Relaxed structures from a DFT study of the etch step *Ir + *Cl → IrCl(g) (the Ir is an adatom, and takes Cl from the terrace) on Ir(111) with 1.0 Cl per nm² on its terrace

They can include metastable forms and reference structures, such as a clean host or a free molecule. Learned potentials proposed many of the starting structures, and made any amorphous part.

A slab (1 Cl and 65 Ir atoms), relaxed in r2SCAN+rVV10 with the first 32 atoms held:
66
Lattice="10.8437 0 0 -5.4218 9.3909 0 0 0 22.5" pbc="T T F"
Ir 0 1.565 6
Ir 2.711 1.565 6
Ir 5.422 1.565 6
Ir 8.133 1.565 6
Ir -1.355 3.913 6
Ir 1.355 3.913 6
Ir 4.066 3.913 6
Ir 6.777 3.913 6
Ir -2.711 6.261 6
Ir 0 6.261 6
Ir 2.711 6.261 6
Ir 5.422 6.261 6
Ir -4.066 8.608 6
Ir -1.355 8.608 6
Ir 1.355 8.608 6
Ir 4.066 8.608 6
Ir 1.355 0.783 8.213
Ir 4.066 0.783 8.213
Ir 6.777 0.783 8.213
Ir 9.488 0.783 8.213
Ir 0 3.13 8.213
Ir 2.711 3.13 8.213
Ir 5.422 3.13 8.213
Ir 8.133 3.13 8.213
Ir -1.356 5.478 8.213
Ir 1.355 5.478 8.213
Ir 4.066 5.478 8.213
Ir 6.777 5.478 8.213
Ir -2.711 7.826 8.213
Ir 0 7.826 8.213
Ir 2.711 7.826 8.213
Ir 5.422 7.826 8.213
Ir 2.709 0.009 10.379
Ir 5.422 0.002 10.384
Ir 8.13 0.005 10.375
Ir 10.84 0.002 10.389
Ir 9.485 2.348 10.379
Ir 1.358 2.361 10.401
Ir 4.056 2.359 10.4
Ir 6.777 2.374 10.417
Ir -2.712 4.697 10.387
Ir 0.015 4.695 10.402
Ir 2.71 4.696 10.397
Ir 5.406 4.695 10.407
Ir -1.375 7.028 10.417
Ir 1.362 7.034 10.399
Ir 4.075 7.023 10.434
Ir 6.77 7.04 10.384
Ir 2.714 1.536 12.568
Ir 5.421 1.549 12.565
Ir -0.005 1.557 12.568
Ir 8.138 1.555 12.565
Ir 4.119 3.849 12.624
Ir -1.341 3.894 12.558
Ir 1.26 3.851 12.647
Ir 6.788 3.864 12.589
Ir -2.668 6.291 12.591
Ir -0.008 6.275 12.568
Ir 5.405 6.298 12.584
Ir -4.059 8.641 12.559
Ir -1.351 8.617 12.567
Ir 1.35 8.624 12.562
Ir 4.061 8.631 12.567
Ir 2.699 6.392 12.652
Ir 2.693 4.708 14.423
Cl 6.792 5.49 14.509

A slab (1 Cl and 65 Ir atoms), relaxed in r2SCAN+rVV10 with the first 32 atoms held:
66
Lattice="10.8437 0 0 -5.4218 9.3909 0 0 0 22.5" pbc="T T F"
Ir 0 1.565 6
Ir 2.711 1.565 6
Ir 5.422 1.565 6
Ir 8.133 1.565 6
Ir -1.355 3.913 6
Ir 1.355 3.913 6
Ir 4.066 3.913 6
Ir 6.777 3.913 6
Ir -2.711 6.261 6
Ir 0 6.261 6
Ir 2.711 6.261 6
Ir 5.422 6.261 6
Ir -4.066 8.608 6
Ir -1.355 8.608 6
Ir 1.355 8.608 6
Ir 4.066 8.608 6
Ir 1.355 0.783 8.213
Ir 4.066 0.783 8.213
Ir 6.777 0.783 8.213
Ir 9.488 0.783 8.213
Ir 0 3.13 8.213
Ir 2.711 3.13 8.213
Ir 5.422 3.13 8.213
Ir 8.133 3.13 8.213
Ir -1.356 5.478 8.213
Ir 1.355 5.478 8.213
Ir 4.066 5.478 8.213
Ir 6.777 5.478 8.213
Ir -2.711 7.826 8.213
Ir 0 7.826 8.213
Ir 2.711 7.826 8.213
Ir 5.422 7.826 8.213
Ir 2.707 0.001 10.383
Ir 8.126 0.001 10.384
Ir 6.775 2.349 10.38
Ir 1.352 2.365 10.398
Ir 4.064 2.353 10.388
Ir 9.484 2.353 10.384
Ir -2.712 4.721 10.424
Ir 0.005 4.698 10.396
Ir 2.703 4.7 10.397
Ir 5.416 4.695 10.388
Ir -1.344 7.036 10.407
Ir 1.355 7.038 10.396
Ir 4.05 7.038 10.397
Ir 6.775 7.046 10.383
Ir -5.403 9.38 10.416
Ir -0.023 9.379 10.424
Ir -0.005 1.575 12.562
Ir 2.712 1.597 12.554
Ir 5.431 1.575 12.569
Ir 8.135 1.563 12.566
Ir -1.379 3.881 12.57
Ir 4.094 3.897 12.574
Ir 6.773 3.899 12.569
Ir -2.712 6.216 12.584
Ir 5.395 6.244 12.554
Ir 0.002 6.259 12.633
Ir -4.106 8.631 12.585
Ir -1.317 8.632 12.583
Ir 1.371 8.645 12.569
Ir 4.055 8.607 12.561
Ir 1.349 3.857 12.667
Ir 2.756 6.293 12.667
Ir 1.374 5.468 14.53
Cl -2.713 7.827 14.497

A slab (1 Cl and 65 Ir atoms), relaxed in r2SCAN+rVV10 with the first 32 atoms held:
66
Lattice="10.8437 0 0 -5.4218 9.3909 0 0 0 22.5" pbc="T T F"
Ir 0 1.565 6
Ir 2.711 1.565 6
Ir 5.422 1.565 6
Ir 8.133 1.565 6
Ir -1.355 3.913 6
Ir 1.355 3.913 6
Ir 4.066 3.913 6
Ir 6.777 3.913 6
Ir -2.711 6.261 6
Ir 0 6.261 6
Ir 2.711 6.261 6
Ir 5.422 6.261 6
Ir -4.066 8.608 6
Ir -1.355 8.608 6
Ir 1.355 8.608 6
Ir 4.066 8.608 6
Ir 1.355 0.783 8.213
Ir 4.066 0.783 8.213
Ir 6.777 0.783 8.213
Ir 9.488 0.783 8.213
Ir 0 3.13 8.213
Ir 2.711 3.13 8.213
Ir 5.422 3.13 8.213
Ir 8.133 3.13 8.213
Ir -1.356 5.478 8.213
Ir 1.355 5.478 8.213
Ir 4.066 5.478 8.213
Ir 6.777 5.478 8.213
Ir -2.711 7.826 8.213
Ir 0 7.826 8.213
Ir 2.711 7.826 8.213
Ir 5.422 7.826 8.213
Ir 2.71 0.001 10.381
Ir 5.417 0.001 10.381
Ir 8.133 0.025 10.425
Ir 10.84 0 10.386
Ir 9.485 2.349 10.386
Ir 1.354 2.352 10.386
Ir 4.063 2.363 10.396
Ir 6.776 2.352 10.39
Ir -0.022 4.682 10.425
Ir 2.714 4.701 10.394
Ir 5.43 4.691 10.441
Ir 8.128 4.694 10.39
Ir -1.358 7.045 10.38
Ir 1.367 7.036 10.393
Ir 4.064 7.039 10.393
Ir 6.762 7.039 10.396
Ir 0.034 1.546 12.564
Ir 5.388 1.546 12.554
Ir 8.131 1.517 12.595
Ir 2.715 1.564 12.563
Ir -1.314 3.937 12.596
Ir 1.342 3.893 12.57
Ir 6.767 3.919 12.584
Ir -2.711 6.299 12.554
Ir 0.008 6.277 12.56
Ir -4.063 8.604 12.563
Ir -1.351 8.606 12.564
Ir 1.344 8.592 12.56
Ir 4.077 8.63 12.569
Ir 4.05 3.843 12.668
Ir 2.658 6.291 12.656
Ir 5.475 6.309 12.667
Cl 8.141 3.126 14.511
Ir 4.065 5.481 14.502

A slab (1 Cl and 65 Ir atoms, net moment 2 μB), relaxed in r2SCAN+rVV10 with the first 32 atoms held:
66
Lattice="10.8437 0 0 -5.4218 9.3909 0 0 0 22.5" pbc="T T F"
Ir 0 1.565 6
Ir 2.711 1.565 6
Ir 5.422 1.565 6
Ir 8.133 1.565 6
Ir -1.355 3.913 6
Ir 1.355 3.913 6
Ir 4.066 3.913 6
Ir 6.777 3.913 6
Ir -2.711 6.261 6
Ir 0 6.261 6
Ir 2.711 6.261 6
Ir 5.422 6.261 6
Ir -4.066 8.608 6
Ir -1.355 8.608 6
Ir 1.355 8.608 6
Ir 4.066 8.608 6
Ir 1.355 0.783 8.213
Ir 4.066 0.783 8.213
Ir 6.777 0.783 8.213
Ir 9.488 0.783 8.213
Ir 0 3.13 8.213
Ir 2.711 3.13 8.213
Ir 5.422 3.13 8.213
Ir 8.133 3.13 8.213
Ir -1.356 5.478 8.213
Ir 1.355 5.478 8.213
Ir 4.066 5.478 8.213
Ir 6.777 5.478 8.213
Ir -2.711 7.826 8.213
Ir 0 7.826 8.213
Ir 2.711 7.826 8.213
Ir 5.422 7.826 8.213
Ir 2.708 0.01 10.381
Ir 5.422 0.003 10.385
Ir 8.13 0.004 10.375
Ir 10.84 0.002 10.389
Ir 9.485 2.348 10.38
Ir 1.357 2.361 10.402
Ir 4.057 2.36 10.401
Ir 6.777 2.375 10.417
Ir -2.711 4.696 10.388
Ir 0.015 4.694 10.402
Ir 2.709 4.696 10.396
Ir 5.406 4.694 10.406
Ir -1.374 7.028 10.418
Ir 1.363 7.034 10.399
Ir 4.075 7.024 10.434
Ir 6.769 7.04 10.384
Ir 2.714 1.537 12.568
Ir 5.422 1.547 12.566
Ir -0.007 1.555 12.568
Ir 8.138 1.555 12.565
Ir 4.119 3.85 12.623
Ir -1.341 3.893 12.559
Ir 1.265 3.854 12.641
Ir 6.788 3.864 12.59
Ir -2.669 6.29 12.591
Ir -0.007 6.275 12.568
Ir 5.406 6.299 12.584
Ir 2.699 6.384 12.647
Ir -4.059 8.641 12.559
Ir -1.35 8.617 12.566
Ir 1.35 8.623 12.562
Ir 4.062 8.632 12.567
Ir 2.695 4.704 14.43
Cl 6.796 5.488 14.509

A slab (64 Ir atoms), relaxed in r2SCAN+rVV10 with the first 32 atoms held:
64
Lattice="10.8437 0 0 -5.4218 9.3909 0 0 0 22.5" pbc="T T F"
Ir 0 1.565 6
Ir 2.711 1.565 6
Ir 5.422 1.565 6
Ir 8.133 1.565 6
Ir -1.355 3.913 6
Ir 1.355 3.913 6
Ir 4.066 3.913 6
Ir 6.777 3.913 6
Ir -2.711 6.261 6
Ir 0 6.261 6
Ir 2.711 6.261 6
Ir 5.422 6.261 6
Ir -4.066 8.608 6
Ir -1.355 8.608 6
Ir 1.355 8.608 6
Ir 4.066 8.608 6
Ir 1.355 0.783 8.213
Ir 4.066 0.783 8.213
Ir 6.777 0.783 8.213
Ir 9.488 0.783 8.213
Ir 0 3.13 8.213
Ir 2.711 3.13 8.213
Ir 5.422 3.13 8.213
Ir 8.133 3.13 8.213
Ir -1.356 5.478 8.213
Ir 1.355 5.478 8.213
Ir 4.066 5.478 8.213
Ir 6.777 5.478 8.213
Ir -2.711 7.826 8.213
Ir 0 7.826 8.213
Ir 2.711 7.826 8.213
Ir 5.422 7.826 8.213
Ir 2.708 0.001 10.393
Ir 5.42 0.001 10.393
Ir 8.13 0.001 10.393
Ir 10.841 0.002 10.393
Ir 1.353 2.349 10.393
Ir 4.064 2.349 10.393
Ir 6.775 2.349 10.393
Ir 9.486 2.349 10.393
Ir -0.002 4.697 10.393
Ir 2.709 4.697 10.393
Ir 5.419 4.697 10.393
Ir 8.13 4.697 10.393
Ir -1.358 7.045 10.393
Ir 1.353 7.044 10.393
Ir 4.064 7.045 10.393
Ir 6.775 7.045 10.393
Ir 0.001 1.565 12.569
Ir 2.711 1.565 12.569
Ir 5.423 1.565 12.569
Ir 8.134 1.565 12.569
Ir -1.355 3.912 12.569
Ir 1.356 3.912 12.568
Ir 4.067 3.912 12.569
Ir 6.778 3.912 12.569
Ir -2.71 6.26 12.569
Ir 0 6.26 12.569
Ir 2.712 6.261 12.569
Ir 5.422 6.26 12.569
Ir -4.066 8.608 12.569
Ir -1.355 8.608 12.569
Ir 1.356 8.608 12.569
Ir 4.067 8.608 12.569

A molecule (1 Cl and 1 Ir atoms, net moment 2 μB), relaxed in r2SCAN+rVV10:
2
pbc="F F F"
Ir -0.877 -0.508 -0.326
Cl 0.877 0.508 0.326

A slab (1 Cl and 65 Ir atoms), relaxed in r2SCAN+rVV10 with the first 32 atoms held:
66
Lattice="10.8437 0 0 -5.4218 9.3909 0 0 0 22.5" pbc="T T F"
Ir 0 1.565 6
Ir 2.711 1.565 6
Ir 5.422 1.565 6
Ir 8.133 1.565 6
Ir -1.355 3.913 6
Ir 1.355 3.913 6
Ir 4.066 3.913 6
Ir 6.777 3.913 6
Ir -2.711 6.261 6
Ir 0 6.261 6
Ir 2.711 6.261 6
Ir 5.422 6.261 6
Ir -4.066 8.608 6
Ir -1.355 8.608 6
Ir 1.355 8.608 6
Ir 4.066 8.608 6
Ir 1.355 0.783 8.213
Ir 4.066 0.783 8.213
Ir 6.777 0.783 8.213
Ir 9.488 0.783 8.213
Ir 0 3.13 8.213
Ir 2.711 3.13 8.213
Ir 5.422 3.13 8.213
Ir 8.133 3.13 8.213
Ir -1.356 5.478 8.213
Ir 1.355 5.478 8.213
Ir 4.066 5.478 8.213
Ir 6.777 5.478 8.213
Ir -2.711 7.826 8.213
Ir 0 7.826 8.213
Ir 2.711 7.826 8.213
Ir 5.422 7.826 8.213
Ir -0.003 0.008 10.383
Ir 2.711 0.002 10.39
Ir 5.419 0.003 10.385
Ir 8.128 0.002 10.392
Ir 4.064 2.349 10.384
Ir 6.773 2.349 10.384
Ir -1.353 2.362 10.407
Ir 1.346 2.363 10.408
Ir -2.699 4.695 10.409
Ir -0.001 4.695 10.384
Ir 2.693 4.696 10.408
Ir 5.419 4.694 10.39
Ir -4.064 7.042 10.381
Ir -1.348 7.031 10.409
Ir 1.344 7.034 10.407
Ir 4.059 7.042 10.383
Ir 0 1.531 12.568
Ir 2.718 1.558 12.565
Ir 5.421 1.566 12.568
Ir 8.127 1.556 12.567
Ir -1.445 3.863 12.635
Ir 1.445 3.863 12.638
Ir 4.076 3.911 12.565
Ir 6.767 3.914 12.566
Ir -2.742 6.28 12.568
Ir 2.743 6.28 12.566
Ir 5.424 6.266 12.567
Ir 0.001 6.36 12.637
Ir -4.07 8.606 12.567
Ir -1.361 8.615 12.566
Ir 1.359 8.617 12.567
Ir 4.072 8.606 12.567
Ir -0.006 4.69 14.43
Cl -0.03 4.623 16.62

A slab (1 Cl and 65 Ir atoms), relaxed in r2SCAN+rVV10 with the first 32 atoms held:
66
Lattice="10.8437 0 0 -5.4218 9.3909 0 0 0 22.5" pbc="T T F"
Ir 0 1.565 6
Ir 2.711 1.565 6
Ir 5.422 1.565 6
Ir 8.133 1.565 6
Ir -1.355 3.913 6
Ir 1.355 3.913 6
Ir 4.066 3.913 6
Ir 6.777 3.913 6
Ir -2.711 6.261 6
Ir 0 6.261 6
Ir 2.711 6.261 6
Ir 5.422 6.261 6
Ir -4.066 8.608 6
Ir -1.355 8.608 6
Ir 1.355 8.608 6
Ir 4.066 8.608 6
Ir 1.355 0.783 8.213
Ir 4.066 0.783 8.213
Ir 6.777 0.783 8.213
Ir 9.488 0.783 8.213
Ir 0 3.13 8.213
Ir 2.711 3.13 8.213
Ir 5.422 3.13 8.213
Ir 8.133 3.13 8.213
Ir -1.356 5.478 8.213
Ir 1.355 5.478 8.213
Ir 4.066 5.478 8.213
Ir 6.777 5.478 8.213
Ir -2.711 7.826 8.213
Ir 0 7.826 8.213
Ir 2.711 7.826 8.213
Ir 5.422 7.826 8.213
Ir -0.002 0.005 10.391
Ir 2.708 0.011 10.393
Ir 5.418 0.005 10.392
Ir 8.13 0.001 10.384
Ir -1.356 2.348 10.393
Ir 6.771 2.348 10.392
Ir 1.359 2.352 10.4
Ir 4.058 2.353 10.399
Ir 0.007 4.691 10.393
Ir 2.709 4.691 10.4
Ir 5.411 4.693 10.393
Ir 8.129 4.698 10.385
Ir -1.359 7.044 10.385
Ir 1.355 7.043 10.392
Ir 4.061 7.043 10.391
Ir 6.775 7.045 10.386
Ir -0.033 1.546 12.567
Ir 5.455 1.546 12.568
Ir 8.133 1.567 12.569
Ir -1.349 3.918 12.56
Ir 6.772 3.916 12.56
Ir -2.709 6.26 12.566
Ir -0.001 6.251 12.56
Ir 2.712 6.299 12.567
Ir 5.423 6.253 12.561
Ir -4.059 8.612 12.561
Ir -1.361 8.612 12.559
Ir 1.353 8.607 12.569
Ir 4.069 8.607 12.57
Ir 2.711 1.514 12.671
Ir 1.315 3.937 12.668
Ir 4.111 3.939 12.671
Ir 2.714 3.129 14.526
Cl 2.712 3.123 16.718

A slab (1 Cl and 65 Ir atoms), relaxed in r2SCAN+rVV10 with the first 32 atoms held:
66
Lattice="10.8437 0 0 -5.4218 9.3909 0 0 0 22.5" pbc="T T F"
Ir 0 1.565 6
Ir 2.711 1.565 6
Ir 5.422 1.565 6
Ir 8.133 1.565 6
Ir -1.355 3.913 6
Ir 1.355 3.913 6
Ir 4.066 3.913 6
Ir 6.777 3.913 6
Ir -2.711 6.261 6
Ir 0 6.261 6
Ir 2.711 6.261 6
Ir 5.422 6.261 6
Ir -4.066 8.608 6
Ir -1.355 8.608 6
Ir 1.355 8.608 6
Ir 4.066 8.608 6
Ir 1.355 0.783 8.213
Ir 4.066 0.783 8.213
Ir 6.777 0.783 8.213
Ir 9.488 0.783 8.213
Ir 0 3.13 8.213
Ir 2.711 3.13 8.213
Ir 5.422 3.13 8.213
Ir 8.133 3.13 8.213
Ir -1.356 5.478 8.213
Ir 1.355 5.478 8.213
Ir 4.066 5.478 8.213
Ir 6.777 5.478 8.213
Ir -2.711 7.826 8.213
Ir 0 7.826 8.213
Ir 2.711 7.826 8.213
Ir 5.422 7.826 8.213
Ir 2.712 0.003 10.383
Ir 5.42 0.002 10.393
Ir 8.127 0.006 10.383
Ir 10.84 0.002 10.384
Ir 1.362 2.354 10.392
Ir 4.057 2.36 10.402
Ir 6.771 2.351 10.387
Ir 9.479 2.35 10.383
Ir 0.011 4.697 10.415
Ir 2.713 4.694 10.393
Ir 5.407 4.698 10.402
Ir 8.13 4.697 10.393
Ir -1.336 7.032 10.416
Ir 1.359 7.032 10.416
Ir 4.064 7.034 10.392
Ir 6.774 7.041 10.382
Ir 2.71 1.533 12.566
Ir -0.008 1.552 12.56
Ir 5.415 1.576 12.573
Ir 8.128 1.567 12.567
Ir 1.267 3.818 12.591
Ir -1.386 3.9 12.563
Ir 6.765 3.914 12.573
Ir -2.723 6.266 12.568
Ir -0.024 6.274 12.65
Ir 5.449 6.278 12.566
Ir 2.748 6.384 12.591
Ir -4.064 8.607 12.565
Ir -1.366 8.617 12.568
Ir 1.351 8.641 12.563
Ir 4.073 8.622 12.561
Ir 4.12 3.882 12.687
Ir 2.434 4.854 14.426
Cl 0.484 5.981 15.128
